Relaxed structures from a DFT study of Ga on Al's site at the inversion domain boundary of the type IDB* on (10-10) in AlN (P63mc)

They can include metastable forms and reference structures, such as a clean host or a free molecule. Learned potentials proposed many of the starting structures, and made any amorphous part.

A guest at one site (Al167GaN168), relaxed in r2SCAN:
336
Lattice="9.3213 0 0 0 9.9579 0 0 0 37.7299" pbc="T T T"
N 3.11 3.042 0.861
N 6.214 3.039 0.863
N 9.317 3.042 0.861
Al 3.109 4.939 0.862
Al 6.214 4.94 0.864
Al 9.318 4.939 0.862
N 0 8.018 0.863
N 3.106 8.018 0.863
N 6.214 8.019 0.864
Al 3.112 9.918 0.856
Al 6.214 9.919 0.863
Al 9.316 9.918 0.856
N 1.553 0.567 1.716
N 4.66 0.549 1.762
N 7.768 0.549 1.761
Al 1.553 2.46 1.756
Al 4.66 2.45 1.76
Al 7.767 2.45 1.76
N 1.553 5.52 1.757
N 4.661 5.53 1.761
N 7.767 5.53 1.761
Al 1.553 7.417 1.753
Al 4.66 7.429 1.761
Al 7.768 7.429 1.761
N 1.553 3.038 3.556
N 4.663 3.042 3.554
N 7.764 3.042 3.554
Al 1.553 4.941 3.558
Al 4.663 4.94 3.557
Al 7.765 4.94 3.557
N 1.553 7.96 3.556
N 4.66 8.018 3.556
N 7.768 8.018 3.556
Ga 1.553 9.913 3.558
Al 4.667 9.919 3.558
Al 7.761 9.919 3.558
Al 6.214 2.447 4.448
Al 6.214 7.427 4.449
N 3.144 0.567 4.477
N 6.214 0.55 4.455
N 9.283 0.567 4.477
Al 3.111 2.458 4.451
Al 9.317 2.458 4.451
N 3.11 5.52 4.456
N 6.214 5.53 4.455
N 9.318 5.52 4.456
Al 3.113 7.414 4.452
Al 9.314 7.414 4.452
N -0.001 3.049 6.25
N 3.107 3.049 6.25
N 6.214 3.047 6.245
N 3.107 8.025 6.244
N 6.214 8.027 6.245
N 9.32 8.025 6.244
Al 3.108 4.936 6.259
Al 6.214 4.937 6.255
Al 9.32 4.936 6.259
Al 3.111 9.915 6.264
Al 6.214 9.917 6.257
Al 9.317 9.915 6.264
N 1.553 0.54 7.121
N 4.663 0.541 7.127
N 7.764 0.541 7.127
Al 1.553 2.461 7.115
Al 4.661 2.461 7.117
Al 7.767 2.461 7.117
N 1.553 5.522 7.12
N 4.661 5.521 7.121
N 7.766 5.521 7.121
Al 1.553 7.441 7.114
Al 4.661 7.441 7.115
Al 7.766 7.441 7.115
Al 1.553 0.641 9.002
Al 4.662 0.642 9.005
Al 7.766 0.642 9.005
N 1.553 2.561 8.996
N 4.661 2.562 8.997
N 7.767 2.562 8.997
Al 1.553 5.621 9.001
Al 4.661 5.62 9.001
Al 7.767 5.62 9.001
N 1.553 7.541 8.994
N 4.66 7.541 8.996
N 7.767 7.541 8.996
N 0 0.056 9.871
N 3.107 0.056 9.871
N 6.214 0.055 9.874
Al 0 3.145 9.86
Al 3.107 3.145 9.86
Al 6.214 3.145 9.861
N 0 5.035 9.87
N 3.107 5.035 9.87
N 6.214 5.035 9.871
Al 0 8.124 9.86
Al 3.107 8.124 9.86
Al 6.214 8.123 9.861
Al 0 0.655 11.667
Al 3.107 0.655 11.667
Al 6.214 0.655 11.668
N 0 2.553 11.661
N 3.107 2.553 11.661
N 6.214 2.553 11.662
Al 0 5.634 11.666
Al 3.107 5.634 11.666
Al 6.214 5.634 11.667
N 0 7.531 11.66
N 3.107 7.531 11.66
N 6.214 7.531 11.661
N 1.553 0.063 12.558
N 4.66 0.063 12.558
N 7.768 0.063 12.558
Al 1.553 3.141 12.556
Al 4.66 3.141 12.556
Al 7.768 3.141 12.556
N 1.553 5.042 12.557
N 4.66 5.042 12.557
N 7.768 5.042 12.557
Al 1.553 8.12 12.556
Al 4.66 8.12 12.556
Al 7.768 8.12 12.556
Al 1.553 0.653 14.352
Al 4.66 0.653 14.352
Al 7.768 0.653 14.352
N 1.553 2.552 14.351
N 4.66 2.552 14.351
N 7.768 2.552 14.351
Al 1.553 5.632 14.352
Al 4.66 5.632 14.352
Al 7.767 5.632 14.352
N 1.553 7.531 14.351
N 4.66 7.531 14.351
N 7.767 7.531 14.351
N 0 0.063 15.248
N 3.107 0.063 15.248
N 6.214 0.063 15.248
Al 0 3.142 15.247
Al 3.107 3.142 15.247
Al 6.214 3.142 15.247
N 0 5.042 15.248
N 3.107 5.042 15.248
N 6.214 5.042 15.247
Al 0 8.121 15.247
Al 3.107 8.121 15.247
Al 6.214 8.121 15.247
Al 0 0.652 17.041
Al 3.107 0.652 17.041
Al 6.214 0.652 17.041
N 0 2.552 17.041
N 3.107 2.552 17.041
N 6.214 2.552 17.041
Al 0 5.631 17.041
Al 3.107 5.631 17.041
Al 6.214 5.631 17.041
N 0 7.531 17.041
N 3.107 7.531 17.041
N 6.214 7.531 17.041
N 1.553 0.063 17.938
N 4.66 0.063 17.938
N 7.767 0.063 17.938
Al 1.553 3.142 17.938
Al 4.66 3.142 17.937
Al 7.767 3.142 17.937
N 1.553 5.042 17.938
N 4.66 5.042 17.938
N 7.767 5.042 17.938
Al 1.553 8.121 17.937
Al 4.66 8.121 17.937
Al 7.767 8.121 17.937
Al 1.553 0.652 19.732
Al 4.66 0.652 19.732
Al 7.767 0.652 19.732
N 1.553 2.552 19.731
N 4.66 2.552 19.731
N 7.767 2.552 19.731
Al 1.553 5.631 19.731
Al 4.66 5.631 19.731
Al 7.767 5.631 19.731
N 1.553 7.531 19.731
N 4.66 7.531 19.731
N 7.767 7.531 19.731
N 0 0.063 20.628
N 3.107 0.063 20.628
N 6.214 0.063 20.628
Al 0 3.142 20.627
Al 3.107 3.142 20.627
Al 6.214 3.142 20.627
N 0 5.042 20.628
N 3.107 5.042 20.628
N 6.214 5.042 20.628
Al 0 8.121 20.627
Al 3.107 8.121 20.627
Al 6.214 8.121 20.627
Al 0 0.651 22.423
Al 3.107 0.651 22.423
Al 6.214 0.651 22.423
N 0 2.552 22.421
N 3.107 2.552 22.421
N 6.214 2.552 22.421
Al 0 5.63 22.423
Al 3.107 5.63 22.423
Al 6.214 5.63 22.423
N 0 7.531 22.421
N 3.107 7.531 22.421
N 6.214 7.531 22.421
N 1.553 0.063 23.318
N 4.66 0.063 23.318
N 7.767 0.063 23.318
Al 1.553 3.144 23.312
Al 4.66 3.144 23.312
Al 7.767 3.144 23.312
N 1.553 5.042 23.318
N 4.66 5.042 23.318
N 7.767 5.042 23.318
Al 1.553 8.123 23.312
Al 4.66 8.123 23.312
Al 7.767 8.123 23.312
Al 1.553 0.655 25.118
Al 4.66 0.655 25.118
Al 7.767 0.655 25.118
N 1.553 2.545 25.108
N 4.66 2.545 25.108
N 7.767 2.545 25.108
Al 1.553 5.634 25.118
Al 4.66 5.634 25.118
Al 7.767 5.634 25.118
N 1.553 7.524 25.108
N 4.66 7.524 25.108
N 7.767 7.524 25.108
N 0 0.072 25.982
N 3.107 0.072 25.982
N 6.214 0.072 25.982
Al 0 3.13 25.977
Al 3.107 3.13 25.977
Al 6.214 3.13 25.977
N 0 5.051 25.982
N 3.107 5.051 25.982
N 6.214 5.051 25.982
Al 0 8.109 25.977
Al 3.107 8.109 25.977
Al 6.214 8.109 25.977
N 0 3.031 27.857
N 3.107 3.032 27.857
N 6.214 3.031 27.857
Al 0 4.952 27.862
Al 3.107 4.952 27.862
Al 6.214 4.952 27.862
N 0 8.01 27.857
N 3.107 8.01 27.857
N 6.214 8.01 27.857
Al 0 9.931 27.862
Al 3.107 9.931 27.862
Al 6.214 9.931 27.862
N 1.553 0.558 28.731
N 4.66 0.558 28.731
N 7.767 0.558 28.731
Al 1.553 2.448 28.721
Al 4.66 2.448 28.721
Al 7.767 2.448 28.721
N 1.553 5.537 28.731
N 4.66 5.537 28.731
N 7.767 5.537 28.731
Al 1.553 7.427 28.721
Al 4.66 7.427 28.721
Al 7.767 7.427 28.721
N 1.553 3.04 30.521
N 4.66 3.04 30.521
N 7.768 3.04 30.521
Al 1.553 4.938 30.527
Al 4.66 4.938 30.527
Al 7.767 4.938 30.527
N 1.553 8.019 30.521
N 4.66 8.019 30.521
N 7.767 8.019 30.521
Al 1.553 9.917 30.527
Al 4.66 9.917 30.526
Al 7.768 9.917 30.526
N 0 0.551 31.418
N 3.107 0.551 31.418
N 6.214 0.551 31.417
Al 0 2.452 31.416
Al 3.107 2.452 31.416
Al 6.214 2.452 31.416
N 0 5.53 31.418
N 3.107 5.53 31.418
N 6.214 5.53 31.418
Al 0 7.431 31.416
Al 3.107 7.431 31.416
Al 6.214 7.431 31.416
N 0 3.04 33.212
N 3.107 3.04 33.212
N 6.214 3.041 33.211
Al 0 4.94 33.213
Al 3.107 4.94 33.213
Al 6.214 4.94 33.212
N 0 8.019 33.212
N 3.107 8.019 33.212
N 6.214 8.019 33.211
Al 0 9.919 33.212
Al 3.107 9.919 33.212
Al 6.214 9.919 33.211
N 1.553 0.551 34.107
N 4.661 0.551 34.106
N 7.767 0.551 34.106
Al 1.553 2.451 34.108
Al 4.661 2.451 34.107
Al 7.767 2.451 34.107
N 1.553 5.53 34.109
N 4.66 5.53 34.108
N 7.767 5.53 34.108
Al 1.553 7.43 34.108
Al 4.661 7.43 34.108
Al 7.767 7.43 34.108
N 1.553 3.04 35.902
N 4.661 3.041 35.901
N 7.767 3.041 35.901
Al 1.553 4.94 35.903
Al 4.661 4.94 35.902
Al 7.767 4.94 35.902
N 1.553 8.02 35.902
N 4.661 8.019 35.902
N 7.767 8.019 35.902
Al 1.553 9.92 35.901
Al 4.662 9.919 35.899
Al 7.766 9.919 35.899
N 3.109 0.551 36.794
N 6.214 0.551 36.799
N 9.318 0.551 36.794
Al 3.108 2.451 36.798
Al 6.214 2.451 36.799
Al 9.32 2.451 36.798
N -0.001 5.53 36.798
N 3.107 5.53 36.798
N 6.214 5.53 36.8
Al -0.001 7.43 36.798
Al 3.107 7.43 36.798
Al 6.214 7.43 36.8

A guest at one site (Al167GaN168), relaxed in r2SCAN:
336
Lattice="9.3213 0 0 0 9.9579 0 0 0 37.7299" pbc="T T T"
N -0.001 3.039 0.865
N 3.109 3.043 0.863
N 6.211 3.043 0.863
Al -0.001 4.94 0.866
Al 3.109 4.94 0.865
Al 6.211 4.94 0.865
N -0.001 7.961 0.865
N 3.106 8.018 0.866
N 6.214 8.018 0.866
Ga -0.001 9.912 0.865
Al 3.113 9.918 0.865
Al 6.207 9.918 0.865
N 1.591 0.568 1.786
N 4.66 0.551 1.765
N 7.73 0.568 1.786
Al 1.557 2.461 1.765
Al 4.66 2.45 1.762
Al 7.763 2.461 1.765
N 1.556 5.52 1.766
N 4.66 5.531 1.764
N 7.764 5.521 1.766
Al 1.56 7.417 1.766
Al 4.66 7.43 1.763
Al 7.761 7.417 1.766
N 1.553 3.043 3.562
N 4.66 3.04 3.557
N 7.767 3.043 3.562
Al 1.554 4.941 3.563
Al 4.66 4.942 3.559
Al 7.766 4.941 3.563
N 1.553 8.018 3.557
N 4.66 8.02 3.558
N 7.766 8.018 3.557
Al 1.557 9.92 3.568
Al 4.66 9.922 3.561
Al 7.763 9.92 3.568
Al -0.001 7.427 4.449
N -0.001 0.55 4.456
N 3.109 0.551 4.462
N 6.211 0.551 4.462
Al -0.001 2.448 4.45
Al 3.107 2.448 4.451
Al 6.213 2.448 4.451
N -0.001 5.531 4.456
N 3.107 5.53 4.456
N 6.212 5.53 4.456
Al 3.107 7.427 4.451
Al 6.213 7.427 4.451
N -0.001 3.048 6.247
N 3.107 3.048 6.247
N 6.213 3.048 6.247
N -0.001 8.027 6.246
N 3.107 8.027 6.247
N 6.213 8.027 6.247
Al -0.001 4.938 6.256
Al 3.107 4.938 6.257
Al 6.213 4.938 6.257
Al -0.001 9.917 6.258
Al 3.108 9.917 6.26
Al 6.212 9.917 6.26
N 1.553 0.542 7.122
N 4.66 0.542 7.125
N 7.767 0.542 7.122
Al 1.553 2.463 7.115
Al 4.66 2.462 7.117
Al 7.767 2.463 7.115
N 1.553 5.521 7.121
N 4.66 5.521 7.122
N 7.767 5.521 7.121
Al 1.553 7.441 7.115
Al 4.66 7.441 7.116
Al 7.767 7.441 7.115
Al 1.553 0.641 9.002
Al 4.66 0.641 9.004
Al 7.767 0.641 9.002
N 1.553 2.561 8.996
N 4.66 2.562 8.997
N 7.767 2.561 8.996
Al 1.553 5.619 9.001
Al 4.66 5.619 9.002
Al 7.767 5.62 9.001
N 1.553 7.54 8.995
N 4.66 7.54 8.996
N 7.767 7.54 8.995
N -0.001 0.055 9.87
N 3.106 0.055 9.871
N 6.214 0.055 9.871
Al -0.001 3.144 9.86
Al 3.106 3.144 9.86
Al 6.214 3.144 9.86
N -0.001 5.034 9.87
N 3.106 5.034 9.87
N 6.214 5.034 9.87
Al -0.001 8.123 9.86
Al 3.106 8.123 9.86
Al 6.214 8.123 9.86
Al -0.001 0.655 11.666
Al 3.106 0.655 11.667
Al 6.214 0.655 11.667
N -0.001 2.552 11.66
N 3.106 2.552 11.661
N 6.214 2.552 11.661
Al -0.001 5.634 11.666
Al 3.106 5.634 11.666
Al 6.214 5.634 11.666
N -0.001 7.531 11.66
N 3.106 7.531 11.66
N 6.214 7.531 11.66
N 1.553 0.062 12.557
N 4.66 0.062 12.557
N 7.767 0.062 12.557
Al 1.553 3.14 12.556
Al 4.66 3.14 12.556
Al 7.767 3.14 12.556
N 1.553 5.041 12.557
N 4.66 5.041 12.557
N 7.767 5.041 12.557
Al 1.553 8.119 12.555
Al 4.66 8.119 12.555
Al 7.767 8.119 12.555
Al 1.553 0.652 14.352
Al 4.66 0.652 14.352
Al 7.767 0.652 14.352
N 1.553 2.552 14.351
N 4.66 2.552 14.351
N 7.767 2.552 14.351
Al 1.553 5.631 14.351
Al 4.66 5.631 14.351
Al 7.767 5.631 14.351
N 1.553 7.531 14.351
N 4.66 7.531 14.351
N 7.767 7.531 14.351
N -0.001 0.062 15.247
N 3.106 0.062 15.247
N 6.214 0.062 15.247
Al -0.001 3.141 15.247
Al 3.106 3.141 15.247
Al 6.214 3.141 15.247
N -0.001 5.041 15.247
N 3.106 5.041 15.247
N 6.214 5.041 15.247
Al -0.001 8.12 15.247
Al 3.106 8.12 15.247
Al 6.214 8.12 15.247
Al -0.001 0.652 17.041
Al 3.106 0.652 17.041
Al 6.214 0.652 17.041
N -0.001 2.552 17.041
N 3.106 2.552 17.041
N 6.214 2.552 17.041
Al -0.001 5.631 17.041
Al 3.106 5.631 17.041
Al 6.214 5.631 17.041
N -0.001 7.531 17.041
N 3.106 7.531 17.041
N 6.214 7.531 17.041
N 1.553 0.062 17.937
N 4.66 0.062 17.937
N 7.767 0.062 17.937
Al 1.553 3.141 17.937
Al 4.66 3.141 17.937
Al 7.767 3.141 17.937
N 1.553 5.041 17.937
N 4.66 5.041 17.937
N 7.767 5.041 17.937
Al 1.553 8.12 17.937
Al 4.66 8.12 17.937
Al 7.767 8.12 17.937
Al 1.553 0.652 19.731
Al 4.66 0.652 19.731
Al 7.767 0.652 19.731
N 1.553 2.552 19.731
N 4.66 2.552 19.731
N 7.767 2.552 19.731
Al 1.553 5.631 19.731
Al 4.66 5.631 19.731
Al 7.767 5.631 19.731
N 1.553 7.531 19.731
N 4.66 7.531 19.731
N 7.767 7.531 19.731
N -0.001 0.062 20.627
N 3.106 0.062 20.627
N 6.214 0.062 20.627
Al -0.001 3.142 20.627
Al 3.106 3.142 20.627
Al 6.214 3.142 20.627
N -0.001 5.041 20.627
N 3.106 5.041 20.627
N 6.214 5.041 20.627
Al -0.001 8.121 20.627
Al 3.106 8.121 20.627
Al 6.214 8.121 20.627
Al -0.001 0.65 22.422
Al 3.106 0.65 22.423
Al 6.214 0.65 22.423
N -0.001 2.552 22.421
N 3.106 2.552 22.421
N 6.214 2.552 22.421
Al -0.001 5.629 22.423
Al 3.106 5.629 22.423
Al 6.214 5.629 22.423
N -0.001 7.531 22.421
N 3.106 7.531 22.421
N 6.214 7.531 22.421
N 1.553 0.062 23.317
N 4.66 0.062 23.317
N 7.767 0.062 23.317
Al 1.553 3.144 23.312
Al 4.66 3.144 23.312
Al 7.767 3.144 23.312
N 1.553 5.041 23.317
N 4.66 5.041 23.317
N 7.767 5.041 23.317
Al 1.553 8.123 23.312
Al 4.66 8.123 23.312
Al 7.767 8.123 23.312
Al 1.553 0.654 25.118
Al 4.66 0.654 25.118
Al 7.767 0.654 25.118
N 1.553 2.544 25.108
N 4.66 2.544 25.108
N 7.767 2.544 25.108
Al 1.553 5.633 25.118
Al 4.66 5.633 25.118
Al 7.767 5.633 25.118
N 1.553 7.523 25.108
N 4.66 7.523 25.108
N 7.767 7.523 25.108
N -0.001 0.071 25.982
N 3.106 0.071 25.981
N 6.214 0.071 25.981
Al -0.001 3.13 25.976
Al 3.106 3.13 25.976
Al 6.214 3.13 25.976
N -0.001 5.05 25.982
N 3.106 5.05 25.982
N 6.214 5.05 25.982
Al -0.001 8.109 25.976
Al 3.106 8.109 25.976
Al 6.214 8.109 25.976
N -0.001 3.032 27.857
N 3.106 3.032 27.856
N 6.214 3.032 27.856
Al -0.001 4.952 27.862
Al 3.106 4.952 27.862
Al 6.214 4.952 27.862
N -0.001 8.01 27.856
N 3.106 8.01 27.856
N 6.214 8.01 27.856
Al -0.001 9.931 27.862
Al 3.106 9.931 27.862
Al 6.214 9.931 27.862
N 1.553 0.558 28.73
N 4.66 0.559 28.729
N 7.767 0.558 28.73
Al 1.553 2.449 28.72
Al 4.66 2.449 28.72
Al 7.767 2.449 28.72
N 1.553 5.537 28.731
N 4.66 5.537 28.73
N 7.767 5.537 28.731
Al 1.553 7.427 28.72
Al 4.66 7.427 28.72
Al 7.767 7.427 28.72
N 1.553 3.04 30.521
N 4.66 3.041 30.52
N 7.767 3.04 30.521
Al 1.553 4.938 30.527
Al 4.66 4.938 30.526
Al 7.767 4.938 30.527
N 1.553 8.019 30.521
N 4.66 8.019 30.521
N 7.767 8.019 30.521
Al 1.553 9.917 30.526
Al 4.66 9.917 30.525
Al 7.767 9.917 30.526
N -0.001 0.551 31.417
N 3.107 0.551 31.416
N 6.213 0.551 31.416
Al -0.001 2.452 31.416
Al 3.107 2.453 31.415
Al 6.213 2.453 31.415
N -0.001 5.53 31.418
N 3.107 5.53 31.418
N 6.213 5.53 31.418
Al -0.001 7.431 31.416
Al 3.107 7.431 31.416
Al 6.213 7.431 31.416
N -0.001 3.04 33.212
N 3.107 3.041 33.211
N 6.213 3.041 33.211
Al -0.001 4.94 33.213
Al 3.107 4.94 33.212
Al 6.213 4.94 33.212
N -0.001 8.02 33.212
N 3.107 8.019 33.211
N 6.213 8.019 33.211
Al -0.001 9.92 33.211
Al 3.108 9.919 33.209
Al 6.212 9.919 33.209
N 1.556 0.551 34.103
N 4.66 0.551 34.108
N 7.764 0.551 34.103
Al 1.554 2.451 34.107
Al 4.66 2.452 34.108
Al 7.766 2.451 34.107
N 1.553 5.531 34.108
N 4.66 5.53 34.109
N 7.767 5.531 34.108
Al 1.553 7.43 34.107
Al 4.66 7.43 34.109
Al 7.767 7.43 34.107
N 1.556 3.043 35.9
N 4.66 3.04 35.902
N 7.764 3.043 35.9
Al 1.556 4.939 35.901
Al 4.66 4.94 35.903
Al 7.764 4.939 35.901
N 1.552 8.018 35.903
N 4.66 8.02 35.903
N 7.768 8.018 35.903
Al 1.558 9.918 35.895
Al 4.66 9.92 35.902
Al 7.762 9.918 35.895
N 3.106 0.55 36.801
N 6.214 0.55 36.801
N -0.001 0.568 36.755
Al -0.001 2.461 36.795
Al 3.107 2.451 36.8
Al 6.213 2.451 36.8
N -0.001 5.52 36.797
N 3.107 5.531 36.801
N 6.213 5.531 36.801
Al -0.001 7.417 36.792
Al 3.106 7.43 36.8
Al 6.214 7.43 36.8

A guest at one site (Al167GaN168), relaxed in r2SCAN:
336
Lattice="9.3213 0 0 0 9.9579 0 0 0 37.7299" pbc="T T T"
N 0 3.04 0.864
N 3.107 3.04 0.864
N 6.214 3.04 0.864
Al 0 4.94 0.864
Al 3.107 4.94 0.864
Al 6.214 4.94 0.864
N 0 8.019 0.864
N 3.107 8.019 0.864
N 6.214 8.019 0.864
Al 0 9.919 0.864
Al 3.107 9.919 0.864
Al 6.214 9.919 0.864
N 1.554 0.551 1.76
N 4.661 0.551 1.76
N 7.768 0.551 1.76
Al 1.554 2.45 1.76
Al 4.661 2.45 1.76
Al 7.768 2.45 1.76
N 1.554 5.53 1.761
N 4.661 5.53 1.761
N 7.768 5.53 1.761
Al 1.554 7.429 1.76
Al 4.661 7.429 1.76
Al 7.768 7.429 1.76
N 1.553 3.04 3.554
N 4.661 3.04 3.554
N 7.768 3.04 3.554
Al 1.553 4.942 3.556
Al 4.661 4.942 3.556
Al 7.768 4.942 3.556
N 1.553 8.019 3.554
N 4.661 8.019 3.554
N 7.768 8.019 3.554
Al 1.553 9.92 3.556
Al 4.661 9.92 3.556
Al 7.768 9.92 3.556
Al 0 2.448 4.445
Al 3.107 2.448 4.445
Al 6.214 2.448 4.445
Al 0 7.427 4.445
Al 3.107 7.427 4.445
Al 6.214 7.427 4.445
N 0 0.551 4.451
N 3.107 0.551 4.45
N 6.214 0.551 4.45
N 0 5.53 4.451
N 3.107 5.53 4.451
N 6.214 5.53 4.451
N 0 3.048 6.241
N 3.107 3.048 6.241
N 6.214 3.048 6.241
N 0 8.027 6.241
N 3.107 8.027 6.241
N 6.214 8.027 6.241
Al 0 4.938 6.251
Al 3.107 4.938 6.251
Al 6.214 4.938 6.251
Al 0 9.917 6.251
Al 3.107 9.917 6.251
Al 6.214 9.917 6.251
N 1.554 0.542 7.115
N 4.661 0.542 7.114
N 7.768 0.542 7.115
Al 1.554 2.462 7.11
Al 4.661 2.463 7.109
Al 7.768 2.462 7.11
N 1.554 5.521 7.115
N 4.661 5.52 7.115
N 7.768 5.521 7.115
Al 1.553 7.441 7.11
Al 4.661 7.441 7.109
Al 7.768 7.441 7.11
Al 1.554 0.64 8.995
Al 4.661 0.64 8.994
Al 7.768 0.64 8.995
N 1.554 2.56 8.99
N 4.661 2.56 8.989
N 7.768 2.56 8.99
Al 1.554 5.619 8.996
Al 4.661 5.619 8.995
Al 7.768 5.619 8.996
N 1.553 7.539 8.99
N 4.661 7.539 8.989
N 7.768 7.539 8.99
N 0 0.054 9.863
N 3.108 0.054 9.862
N 6.213 0.054 9.862
Al 0 3.143 9.854
Al 3.107 3.143 9.854
Al 6.214 3.143 9.854
N 0 5.033 9.864
N 3.107 5.033 9.864
N 6.214 5.033 9.864
Al 0 8.122 9.854
Al 3.107 8.122 9.853
Al 6.214 8.122 9.853
Al 0 0.653 11.659
Al 3.109 0.654 11.657
Al 6.213 0.654 11.657
N 0 2.551 11.655
N 3.108 2.551 11.654
N 6.213 2.551 11.654
Al 0 5.633 11.661
Al 3.107 5.633 11.66
Al 6.214 5.633 11.66
N 0 7.53 11.655
N 3.108 7.53 11.654
N 6.214 7.53 11.654
N 1.556 0.062 12.546
N 7.765 0.062 12.546
Al 1.554 3.139 12.549
Al 7.767 3.139 12.549
Al 1.555 8.118 12.549
Al 4.661 8.118 12.55
Al 7.767 8.118 12.549
N 4.661 0.062 12.551
Al 4.661 3.14 12.551
N 1.554 5.04 12.551
N 4.661 5.041 12.553
N 7.767 5.04 12.551
Al 1.558 0.653 14.338
Al 4.661 0.651 14.346
Al 7.763 0.653 14.338
N 1.553 2.552 14.346
N 4.661 2.551 14.347
N 7.768 2.552 14.346
Al 1.556 5.632 14.345
Al 4.661 5.631 14.347
Al 7.765 5.632 14.345
N 1.557 7.528 14.344
N 4.661 7.531 14.346
N 7.764 7.528 14.344
N 0 0.045 15.199
N 3.107 0.063 15.244
N 6.215 0.063 15.244
Al 3.107 3.141 15.244
Al 6.214 3.141 15.244
Al 0 3.153 15.235
N 3.108 5.04 15.244
N 6.214 5.04 15.244
N 0 5.05 15.24
Al 0 8.11 15.239
Al 3.107 8.12 15.243
Al 6.214 8.12 15.243
Ga 0 0.659 17.038
Al 3.114 0.652 17.038
Al 6.208 0.653 17.038
N 0 2.61 17.038
N 3.106 2.552 17.039
N 6.215 2.553 17.039
Al 0 5.63 17.039
Al 3.11 5.631 17.038
Al 6.211 5.631 17.038
N 0 7.532 17.038
N 3.11 7.528 17.036
N 6.211 7.528 17.036
N 4.661 0.062 17.938
Al 4.661 3.14 17.937
Al 1.56 3.154 17.94
Al 7.761 3.154 17.94
N 4.661 5.039 17.937
N 1.557 5.05 17.939
N 7.764 5.05 17.939
Al 1.557 8.11 17.939
Al 4.661 8.12 17.936
Al 7.764 8.11 17.938
N 1.591 0.045 17.96
N 7.73 0.045 17.96
Al 1.558 0.652 19.74
Al 4.661 0.65 19.733
Al 7.763 0.652 19.74
N 1.554 2.552 19.73
N 4.661 2.551 19.731
N 7.767 2.552 19.73
Al 1.554 5.631 19.735
Al 4.661 5.63 19.731
Al 7.767 5.631 19.735
N 1.554 7.528 19.735
N 4.661 7.531 19.731
N 7.767 7.528 19.735
N 0 0.063 20.629
N 3.11 0.062 20.635
N 6.211 0.062 20.635
Al 0 3.141 20.627
Al 3.108 3.141 20.629
Al 6.213 3.141 20.629
N 0 5.04 20.629
N 3.108 5.04 20.63
N 6.213 5.04 20.63
Al 0 8.12 20.628
Al 3.108 8.12 20.629
Al 6.214 8.12 20.629
Al 0 0.65 22.426
Al 3.108 0.65 22.428
Al 6.213 0.65 22.428
N 0 2.551 22.422
N 3.107 2.551 22.423
N 6.214 2.551 22.423
Al 0 5.629 22.424
Al 3.108 5.629 22.425
Al 6.214 5.629 22.425
N 0 7.53 22.423
N 3.108 7.53 22.424
N 6.214 7.53 22.424
N 1.554 0.062 23.321
N 4.661 0.062 23.323
N 7.768 0.062 23.321
Al 1.553 3.144 23.314
Al 4.661 3.144 23.315
Al 7.768 3.144 23.314
N 1.554 5.041 23.319
N 4.661 5.041 23.32
N 7.768 5.041 23.32
Al 1.554 8.122 23.314
Al 4.661 8.122 23.315
Al 7.768 8.122 23.314
Al 1.553 0.654 25.121
Al 4.661 0.654 25.123
Al 7.768 0.654 25.121
N 1.554 2.544 25.11
N 4.661 2.544 25.111
N 7.768 2.544 25.11
Al 1.554 5.633 25.12
Al 4.661 5.633 25.121
Al 7.768 5.633 25.12
N 1.554 7.523 25.11
N 4.661 7.523 25.111
N 7.768 7.523 25.11
N 0 0.071 25.985
N 3.107 0.071 25.985
N 6.215 0.071 25.985
Al 0 3.129 25.979
Al 3.107 3.129 25.979
Al 6.214 3.129 25.979
N 0 5.05 25.984
N 3.107 5.05 25.985
N 6.214 5.05 25.985
Al 0 8.108 25.979
Al 3.107 8.108 25.979
Al 6.214 8.108 25.979
N 0 3.031 27.859
N 3.107 3.031 27.859
N 6.214 3.031 27.859
Al 0 4.952 27.865
Al 3.107 4.951 27.865
Al 6.214 4.951 27.865
N 0 8.01 27.859
N 3.107 8.01 27.859
N 6.214 8.01 27.859
Al 0 9.93 27.865
Al 3.107 9.93 27.865
Al 6.214 9.93 27.865
N 1.553 0.558 28.734
N 4.661 0.558 28.733
N 7.768 0.558 28.734
Al 1.554 2.448 28.723
Al 4.661 2.448 28.723
Al 7.768 2.448 28.723
N 1.554 5.537 28.733
N 4.661 5.537 28.733
N 7.768 5.537 28.733
Al 1.554 7.427 28.723
Al 4.661 7.427 28.723
Al 7.768 7.427 28.723
N 1.554 3.04 30.524
N 4.661 3.04 30.524
N 7.768 3.04 30.524
Al 1.554 4.937 30.529
Al 4.661 4.937 30.529
Al 7.768 4.937 30.529
N 1.554 8.019 30.524
N 4.661 8.019 30.524
N 7.768 8.019 30.524
Al 1.554 9.916 30.529
Al 4.661 9.916 30.529
Al 7.768 9.916 30.529
N 0 0.551 31.42
N 3.107 0.551 31.42
N 6.214 0.551 31.42
Al 0 2.452 31.419
Al 3.107 2.452 31.419
Al 6.214 2.452 31.419
N 0 5.53 31.42
N 3.107 5.53 31.42
N 6.214 5.53 31.42
Al 0 7.431 31.419
Al 3.107 7.431 31.419
Al 6.214 7.431 31.419
N 0 3.04 33.214
N 3.107 3.04 33.214
N 6.214 3.04 33.214
Al 0 4.94 33.215
Al 3.107 4.94 33.215
Al 6.214 4.94 33.215
N 0 8.019 33.214
N 3.107 8.019 33.214
N 6.214 8.019 33.214
Al 0 9.919 33.215
Al 3.107 9.919 33.215
Al 6.214 9.919 33.215
N 1.554 0.551 34.11
N 4.661 0.551 34.11
N 7.768 0.551 34.11
Al 1.554 2.451 34.11
Al 4.661 2.451 34.11
Al 7.768 2.451 34.11
N 1.554 5.53 34.11
N 4.661 5.53 34.11
N 7.768 5.53 34.11
Al 1.554 7.43 34.11
Al 4.661 7.43 34.11
Al 7.768 7.43 34.11
N 1.554 3.04 35.904
N 4.661 3.04 35.904
N 7.768 3.04 35.904
Al 1.554 4.94 35.904
Al 4.661 4.94 35.904
Al 7.768 4.94 35.904
N 1.554 8.019 35.904
N 4.661 8.019 35.904
N 7.768 8.019 35.904
Al 1.554 9.919 35.904
Al 4.661 9.919 35.904
Al 7.768 9.919 35.904
N 0 0.551 36.8
N 3.107 0.551 36.8
N 6.214 0.551 36.8
Al 0 2.451 36.8
Al 3.107 2.451 36.8
Al 6.214 2.451 36.8
N 0 5.53 36.8
N 3.107 5.53 36.8
N 6.214 5.53 36.8
Al 0 7.43 36.8
Al 3.107 7.43 36.8
Al 6.214 7.43 36.8
